Relaxed surfaces of Rb10O3Br4 (I4/mmm)

Miller indices refer to the conventional cell with roughly a = 5.6 Å, c = 39.7 Å. A slab's termination, or an adsorbate's site, needn't be the most stable one. Unless it was free, the lattice is the bulk crystal's, which may come from another functional.

A (310) slab (24 Br, 18 O and 60 Rb atoms), relaxed in r2SCAN+rVV10 with the first 34 atoms held:
102
Lattice="17.1101 0 0 8.5551 19.3048 0 0 0 25.3106" pbc="T T F"
Rb 4.278 0 11.372
Rb 12.833 0 11.372
Rb 4.278 5.344 11.372
Rb 12.833 5.344 11.372
Rb 12.833 13.96 11.372
Rb 21.388 13.96 11.372
O 1.711 0 12.228
Br 10.266 2.644 12.228
Rb 1.711 2.712 12.228
O 18.821 5.467 12.228
Br 10.266 7.726 12.228
Rb 18.821 8.085 12.228
Rb 10.266 11.22 12.228
Br 18.821 11.578 12.228
O 10.266 13.838 12.228
Rb 10.266 16.592 12.228
Br 18.821 16.66 12.228
Rb 7.7 0 13.083
Rb 16.255 0 13.083
Rb 7.7 5.344 13.083
Rb 16.255 5.344 13.083
Rb 7.7 13.96 13.083
Rb 16.255 13.96 13.083
O 13.688 0 13.939
Br 5.133 2.644 13.939
Rb 13.688 2.712 13.939
O 13.688 5.467 13.939
Br 5.133 7.726 13.939
Rb 13.688 8.085 13.939
Rb 5.133 11.22 13.939
Br 13.688 11.578 13.939
O 22.243 13.838 13.939
Rb 22.243 16.592 13.939
Br 13.688 16.66 13.939
Rb 5.58 0 7.944
Rb 14.426 5.235 7.985
Rb 5.54 5.352 7.957
Rb 14.095 13.953 7.957
Rb 22.981 14.07 7.985
Rb 14.458 0 8.061
Rb 11.595 2.66 8.377
Rb 20.15 16.645 8.377
O 12.057 0 8.746
O 12.057 5.396 8.748
O 20.612 13.909 8.748
Br 3.5 2.666 9.115
Br 3.494 7.809 9.098
Rb 12.009 8.039 9.099
Rb 20.564 11.266 9.099
Br 12.049 11.496 9.098
Br 12.055 16.638 9.115
Rb 0.997 0 9.747
Rb 18.087 5.388 9.747
Rb 9.532 13.916 9.747
Rb 9.541 0 9.933
Rb 9.519 5.297 9.86
Rb 18.074 14.008 9.86
O 6.853 0 10.134
O 6.847 5.453 10.125
O 15.402 13.852 10.125
Br 15.53 2.64 10.213
Br 24.085 16.664 10.213
Br 15.361 7.642 10.305
Br 6.805 11.663 10.305
Rb 6.758 2.697 10.768
Rb 6.724 8.078 10.823
Rb 15.279 11.227 10.823
Rb 15.313 16.608 10.768
Rb 2.366 5.123 14.916
Rb 10.921 14.182 14.916
Rb 2.29 0 15.001
Rb 11.148 0 15.119
Rb 11.131 5.351 15.102
Rb 19.686 13.953 15.102
Br 16.954 2.639 15.269
Br 17.053 7.834 15.308
Br 8.498 11.47 15.308
Br 8.399 16.666 15.269
O 8.468 0 15.516
O 8.458 5.322 15.505
O 17.013 13.982 15.505
Rb 8.693 7.943 15.843
Rb 17.248 11.362 15.843
Rb 8.897 2.661 16.231
Rb 17.452 16.643 16.231
Rb 5.887 0 16.423
Rb 14.562 0 16.47
Rb 5.912 5.143 16.483
Rb 14.495 5.489 16.495
Rb 23.051 13.815 16.495
Rb 14.467 14.162 16.483
Br 11.994 8.214 16.835
Br 20.55 11.091 16.835
Br 12.344 2.7 16.984
Br 20.899 16.604 16.984
O 3.473 0 17.329
O 3.449 5.142 17.293
O 12.004 14.162 17.293
Rb 19.896 7.617 17.565
Rb 11.34 11.688 17.565
Rb 2.78 2.59 17.973
Rb 11.335 16.714 17.973

A (310) slab (24 Br, 18 O and 60 Rb atoms), relaxed in r2SCAN+rVV10 with the first 34 atoms held:
102
Lattice="17.1101 0 0 8.5551 19.3048 0 0 0 25.3106" pbc="T T F"
Rb 4.278 0 11.372
Rb 12.833 0 11.372
Rb 4.278 5.344 11.372
Rb 12.833 5.344 11.372
Rb 12.833 13.96 11.372
Rb 21.388 13.96 11.372
O 1.711 0 12.228
Br 10.266 2.644 12.228
Rb 1.711 2.712 12.228
O 18.821 5.467 12.228
Br 10.266 7.726 12.228
Rb 18.821 8.085 12.228
Rb 10.266 11.22 12.228
Br 18.821 11.578 12.228
O 10.266 13.838 12.228
Rb 10.266 16.592 12.228
Br 18.821 16.66 12.228
Rb 7.7 0 13.083
Rb 16.255 0 13.083
Rb 7.7 5.344 13.083
Rb 16.255 5.344 13.083
Rb 7.7 13.96 13.083
Rb 16.255 13.96 13.083
O 13.688 0 13.939
Br 5.133 2.644 13.939
Rb 13.688 2.712 13.939
O 13.688 5.467 13.939
Br 5.133 7.726 13.939
Rb 13.688 8.085 13.939
Rb 5.133 11.22 13.939
Br 13.688 11.578 13.939
O 22.243 13.838 13.939
Rb 22.243 16.592 13.939
Br 13.688 16.66 13.939
Rb 5.612 0 7.945
Rb 14.438 5.196 8.007
Rb 5.559 5.346 7.959
Rb 14.114 13.958 7.959
Rb 22.993 14.109 8.007
Rb 14.475 0 8.089
Rb 11.573 2.642 8.267
Rb 20.128 16.662 8.267
O 12.065 0 8.736
O 12.061 5.375 8.742
O 20.616 13.93 8.742
Br 3.504 2.667 9.123
Br 3.502 7.826 9.107
Rb 12.01 8.019 9.067
Rb 20.565 11.286 9.067
Br 12.057 11.479 9.107
Br 12.06 16.637 9.123
Rb 1.004 0 9.749
Rb 18.092 5.387 9.746
Rb 9.537 13.918 9.746
Rb 9.548 0 9.923
Rb 9.526 5.273 9.857
Rb 18.081 14.031 9.857
O 6.851 5.456 10.138
O 15.406 13.849 10.138
O 6.857 0 10.155
Br 15.557 2.64 10.262
Br 15.361 7.631 10.31
Br 6.806 11.674 10.31
Br 24.112 16.665 10.262
Rb 6.765 2.696 10.767
Rb 6.721 8.082 10.813
Rb 15.276 11.223 10.813
Rb 15.32 16.609 10.767
Rb 2.373 5.131 14.907
Rb 10.928 14.174 14.907
Rb 2.294 0 14.992
Rb 11.145 0 15.092
Rb 11.128 5.346 15.079
Rb 19.683 13.959 15.079
Br 16.959 2.641 15.275
Br 17.055 7.82 15.318
Br 8.5 11.485 15.318
Br 8.404 16.664 15.275
O 8.466 0 15.528
O 8.459 5.322 15.515
O 17.014 13.983 15.515
Rb 8.698 7.947 15.826
Rb 17.253 11.358 15.826
Rb 8.906 2.659 16.232
Rb 17.461 16.646 16.232
Rb 5.891 0 16.425
Rb 14.559 0 16.473
Rb 5.923 5.131 16.483
Rb 14.494 5.49 16.494
Rb 23.049 13.815 16.494
Rb 14.478 14.174 16.483
Br 12.001 8.2 16.833
Br 20.556 11.105 16.833
Br 12.344 2.696 16.979
Br 20.899 16.609 16.979
O 3.467 0 17.323
O 3.458 5.148 17.288
O 12.013 14.156 17.288
Rb 19.917 7.631 17.541
Rb 11.362 11.674 17.541
Rb 2.772 2.592 17.954
Rb 11.328 16.713 17.954

A (103) slab (12 Br, 9 O and 30 Rb atoms), relaxed in r2SCAN+rVV10 with the first 27 atoms held:
51
Lattice="5.4107 0 0 -2.7053 20.9415 0 0 0 32.5277" pbc="T T F"
Rb 2.705 19.248 12.52
Br 0 13.261 12.938
Rb 2.705 7.198 13.323
Rb 2.705 0.733 13.54
O 0 0.846 13.587
Rb 2.705 15.699 13.963
O 2.705 9.611 14.338
Rb 0 9.724 14.385
Rb 0 3.259 14.602
Br 0 18.137 14.988
Rb 2.705 12.15 15.405
Br 0 6.48 15.956
Rb 2.705 20.626 16.034
Rb 0 14.651 16.457
O 2.705 14.651 16.457
Rb 2.705 8.675 16.879
Br 2.705 1.88 16.957
Rb 2.705 17.151 17.508
Br 0 11.164 17.926
Rb 2.705 5.101 18.311
Rb 0 19.577 18.528
O 2.705 19.69 18.575
Rb 2.705 13.602 18.951
O 2.705 7.514 19.326
Rb 0 7.627 19.373
Rb 0 1.162 19.59
Br 0 16.04 19.975
Br 0 15.594 8.356
Rb 0 12.041 8.862
Rb 2.705 9.052 8.999
Rb 2.705 17.807 9.002
O 2.705 11.545 9.359
Rb 2.705 14.256 10.017
Br 0 20.129 10.414
Rb 0 1.848 11.126
Br 0 8.64 11.099
O 2.705 16.732 11.429
Rb 0 16.685 11.545
Rb 2.705 11.029 11.96
Br 2.705 3.859 12.339
Rb 2.705 10.241 20.135
Br 0 4.493 20.656
Rb 2.705 18.375 20.894
O 2.705 12.571 21.463
Rb 2.705 6.251 21.677
Rb 0 12.269 21.934
Br 0 20.58 21.964
Rb 2.705 15.098 22.354
O 2.705 17.656 23.515
Rb 0 17.392 23.72
Rb 2.705 20.133 24.019

A (213) slab (20 Br, 15 O and 50 Rb atoms), relaxed in r2SCAN+rVV10 with the first 40 atoms held:
85
Lattice="12.0987 0 0 -1.2099 19.643 0 0 0 29.6911" pbc="T T F"
Br 8.469 9.605 12.229
Rb 6.049 15.956 12.266
O 4.839 1.788 12.467
Rb 10.889 1.788 12.467
Rb 2.42 7.264 12.669
Br 0 13.615 12.706
Rb 3.63 18.766 12.969
Br 8.469 4.611 13.168
Rb 0 10.181 13.352
O 3.63 16.059 13.478
Rb 9.679 16.179 13.455
Rb 2.42 2.012 13.657
O 0 7.608 13.835
Rb 6.049 7.488 13.858
Rb 3.63 13.486 13.961
Br 7.259 19.056 14.145
Rb 0 4.901 14.344
Br 3.63 10.053 14.607
Rb 1.21 16.403 14.644
O 0 2.236 14.846
Rb 6.049 2.236 14.846
Rb 9.679 7.711 15.047
Br 7.259 14.062 15.084
Rb 10.889 19.213 15.347
Br 3.63 5.058 15.546
Rb 7.259 10.628 15.73
Rb 4.839 16.626 15.833
O 10.889 16.506 15.856
Rb 9.679 2.459 16.035
Rb 1.21 7.935 16.236
O 7.259 8.055 16.213
Rb 10.889 13.933 16.339
Br 2.42 19.503 16.523
Rb 7.259 5.348 16.722
Br 10.889 10.5 16.985
Rb 8.469 16.85 17.022
Rb 1.21 2.683 17.224
O 7.259 2.683 17.224
Rb 4.839 8.159 17.425
Br 2.42 14.509 17.462
Br 9.316 12.495 8.479
Rb 9.403 9.005 8.661
Rb 6.984 14.923 8.803
Rb 10.192 4.15 8.933
Rb -0.025 1.011 9.077
O 9.351 6.561 9.295
Br 4.739 18.08 9.788
Rb 10.801 15.159 9.911
O 9.844 1.412 9.998
Rb 6.913 6.131 10.089
Rb 3.703 1.12 10.27
Rb 8.113 18.402 10.532
Br 4.898 13.12 10.747
O 8.476 15.663 10.84
Br 1.246 3.765 10.858
Rb 5.139 9.676 11.132
Rb 2.531 15.655 11.156
Rb 7.445 1.714 11.28
O 4.862 7.143 11.502
Rb 10.589 6.79 11.596
Br 0.04 18.501 11.631
Rb 8.372 13.013 11.753
Rb 4.486 4.533 12.17
Rb 6.331 19.593 17.641
Br 10.742 5.678 17.702
Rb 2.553 11.139 17.969
O 5.975 16.974 18.167
Rb 0.163 17.46 18.198
Br 10.835 0.37 18.489
Rb 4.774 2.942 18.497
Rb 8.355 8.435 18.553
O 2.399 8.515 18.789
Br 6.015 11.04 18.883
Rb 5.608 14.538 18.851
Rb 8.646 3.35 19.38
O 2.418 2.955 19.538
Rb 3.816 18.105 19.573
Rb 2.333 5.496 19.766
Rb 0.129 9.025 19.803
Br 6.136 6.071 19.895
O 1.45 17.642 20.425
Rb 1.738 0.646 20.71
Rb 3.942 9.135 20.82
Br 1.677 11.699 21.199
Rb 1.352 15.276 21.238

A (215) slab (20 Br, 15 O and 50 Rb atoms), relaxed in r2SCAN+rVV10 with the first 42 atoms held:
85
Lattice="12.0987 0 0 -6.0493 20.2304 0 0 0 29.9711" pbc="T T F"
Rb 4.839 9.803 12.233
Br 3.63 1.456 12.313
Rb 2.42 12.78 12.568
Rb 1.21 4.341 12.677
O 7.259 4.341 12.677
Rb 6.049 16.133 12.785
Br -1.21 7.227 13.04
Rb 3.63 19.11 13.12
Rb 8.469 10.165 13.387
O 2.42 10.282 13.351
Rb 7.259 1.753 13.488
Rb 4.839 4.703 13.831
Br 6.049 12.8 13.83
Br -2.42 16.837 13.832
Rb 2.42 7.653 14.174
O 1.21 19.355 14.311
Rb -4.839 19.472 14.275
Rb 0 10.527 14.542
Br 10.889 2.18 14.622
Rb -2.42 13.503 14.877
O 2.42 5.065 14.986
Rb 8.469 5.065 14.986
Rb 1.21 16.857 15.094
Br 6.049 7.95 15.349
Rb -1.21 19.834 15.429
Rb 3.63 10.888 15.696
O -2.42 11.005 15.66
Rb 2.42 2.477 15.797
Rb 0 5.427 16.14
Br 1.21 13.523 16.139
Br 4.839 17.561 16.141
Rb -2.42 8.377 16.483
O -3.63 20.079 16.62
Rb 2.42 20.195 16.584
Br 6.049 2.903 16.931
Rb 7.259 11.25 16.851
Rb 4.839 14.227 17.186
Rb 3.63 5.788 17.295
O 9.679 5.788 17.295
Rb -3.63 17.581 17.403
Rb 0 0.327 17.738
Br 1.21 8.674 17.658
Rb -0.089 10.91 8.11
Rb 0.491 6.147 8.797
O -0.174 8.629 8.918
Rb 2.409 3.131 9.449
Br 6.907 15.396 9.535
Rb 4.557 17.812 9.752
Rb 9.515 8.631 10.003
O 0.167 3.674 10.259
Br 8.351 0.697 10.4
Rb 7.574 12.144 10.521
Rb 6.114 3.42 10.587
Br 3.651 6.126 10.844
Rb -3.677 18.115 10.853
O 7.266 9.604 11.101
Rb 11.719 1.136 11.165
Rb 1.096 9.022 11.209
Br -1.107 11.807 11.372
Rb 9.86 4.146 11.507
O 6.085 18.696 11.703
Br 2.553 16.153 11.895
Rb 6.911 7.042 12
Rb 0.117 18.645 12.072
Rb -1.334 11.683 17.945
Br -3.756 14.215 17.985
Rb 9.811 3.1 18.205
O 4.78 11.711 18.17
Br -0.052 18.392 18.278
Rb 7.21 6.222 18.584
O 9.602 0.47 18.882
Rb 3.742 1.017 18.88
Br 1.102 3.629 18.85
Rb 2.48 12.242 19.124
Rb -1.043 6.654 19.371
Rb 4.614 8.947 19.391
O 4.834 6.432 19.521
Rb 3.258 18.165 19.481
Br 8.591 9.487 19.561
Rb 7.169 1.149 20.044
Rb 6.366 12.453 20.135
Br 4.058 14.932 20.432
Rb 4.044 4.401 20.924
O 4.832 1.769 21.179
Rb 4.162 0.681 23.159
